Relaxed crystal structures

WNi9Zn2 (I4/mmm), relaxed in r2SCAN:
{"group": "I4/mmm", "cell": {"a": 3.572, "c": 21.184}, "sites": [["W", "2a", 0, 0, 0], ["Zn", "4e", 0, 0, 0.334], ["Ni", "2b", 0, 0, 0.5], ["Ni", "4e", 0, 0, 0.1706], ["Ni", "4d", 0, 0.5, 0.25], ["Ni", "8g", 0, 0.5, 0.083]]}

CaNi8Zn4 (I4/mmm), relaxed in r2SCAN:
{"group": "I4/mmm", "cell": {"a": 8.288, "c": 4.774}, "sites": [["Ca", "2a", 0, 0, 0], ["Ni", "8f", 0.25, 0.25, 0.25], ["Zn", "8i", 0.3486, 0, 0], ["Ni", "8j", 0.2778, 0.5, 0]]}

Th2Ni11Zn6 (R-3m), relaxed in r2SCAN:
{"group": "R-3m", "cell": {"a": 8.402, "c": 12.584}, "sites": [["Th", "6c", 0, 0, 0.3244], ["Ni", "6c", 0, 0, 0.0936], ["Ni", "9d", 0.5, 0, 0.5], ["Ni", "18f", 0.2991, 0, 0], ["Zn", "18h", 0.5029, 0.4971, 0.1618]]}

TiNi12Zn3 (Im-3m), relaxed in r2SCAN:
{"group": "Im-3m", "cell": {"a": 7.082}, "sites": [["Ti", "2a", 0, 0, 0], ["Zn", "6b", 0, 0.5, 0.5], ["Ni", "24h", 0, 0.251, 0.251]]}

TaNi12CuZn2 (I4/mmm), relaxed in r2SCAN:
{"group": "I4/mmm", "cell": {"a": 7.091, "c": 7.111}, "sites": [["Ta", "2a", 0, 0, 0], ["Cu", "2b", 0, 0, 0.5], ["Zn", "4c", 0, 0.5, 0], ["Ni", "8h", 0.253, 0.253, 0], ["Ni", "16n", 0, 0.2511, 0.2527]]}

HfNi12Zn3 (Im-3m), relaxed in r2SCAN:
{"group": "Im-3m", "cell": {"a": 7.15}, "sites": [["Hf", "2a", 0, 0, 0], ["Zn", "6b", 0, 0.5, 0.5], ["Ni", "24h", 0, 0.2548, 0.2548]]}

TiNi8Zn3 (Pmma), relaxed in r2SCAN:
{"group": "Pmma", "cell": {"a": 3.616, "b": 6.923, "c": 10.904}, "sites": [["Ti", "2e", 0.25, 0, 0.1013], ["Zn", "2e", 0.25, 0, 0.4118], ["Ni", "2e", 0.25, 0, 0.7483], ["Zn", "2f", 0.25, 0.5, 0.0884], ["Zn", "2f", 0.25, 0.5, 0.4155], ["Ni", "2f", 0.25, 0.5, 0.7459], ["Ni", "4k", 0.25, 0.2564, 0.2531], ["Ni", "4k", 0.25, 0.2488, 0.5831], ["Ni", "4k", 0.25, 0.2495, 0.9132]]}

VNi12CuZn2 (I4/mmm), relaxed in r2SCAN:
{"group": "I4/mmm", "cell": {"a": 7.028, "c": 7.042}, "sites": [["V", "2a", 0, 0, 0], ["Cu", "2b", 0, 0, 0.5], ["Zn", "4c", 0, 0.5, 0], ["Ni", "8h", 0.2496, 0.2496, 0], ["Ni", "16n", 0, 0.2476, 0.2491]]}

VNi12AuZn2 (I4/mmm), relaxed in r2SCAN:
{"group": "I4/mmm", "cell": {"a": 7.098, "c": 7.171}, "sites": [["V", "2a", 0, 0, 0], ["Au", "2b", 0, 0, 0.5], ["Zn", "4c", 0, 0.5, 0], ["Ni", "8h", 0.2439, 0.2439, 0], ["Ni", "16n", 0, 0.2519, 0.2445]]}

VNi12CuZn2 (P4/mmm), relaxed in r2SCAN:
{"group": "P4/mmm", "cell": {"a": 3.522, "c": 14.031}, "sites": [["V", "1a", 0, 0, 0], ["Cu", "1b", 0, 0, 0.5], ["Zn", "2g", 0, 0, 0.2509], ["Ni", "1c", 0.5, 0.5, 0], ["Ni", "1d", 0.5, 0.5, 0.5], ["Ni", "2h", 0.5, 0.5, 0.25], ["Ni", "4i", 0, 0.5, 0.1225], ["Ni", "4i", 0, 0.5, 0.3763]]}

VNi12CuZn2 (P4/mmm), relaxed in r2SCAN:
{"group": "P4/mmm", "cell": {"a": 4.983, "c": 7.009}, "sites": [["V", "1a", 0, 0, 0], ["Zn", "1b", 0, 0, 0.5], ["Zn", "1c", 0.5, 0.5, 0], ["Cu", "1d", 0.5, 0.5, 0.5], ["Ni", "2f", 0, 0.5, 0], ["Ni", "2e", 0, 0.5, 0.5], ["Ni", "8r", 0.249, 0.249, 0.2489]]}

VNi12CuZn2 (P4/mmm), relaxed in r2SCAN:
{"group": "P4/mmm", "cell": {"a": 7.038, "c": 3.513}, "sites": [["V", "1a", 0, 0, 0], ["Cu", "1c", 0.5, 0.5, 0], ["Zn", "2f", 0, 0.5, 0], ["Ni", "4j", 0.2495, 0.2495, 0], ["Ni", "4m", 0.2467, 0, 0.5], ["Ni", "4o", 0.2524, 0.5, 0.5]]}
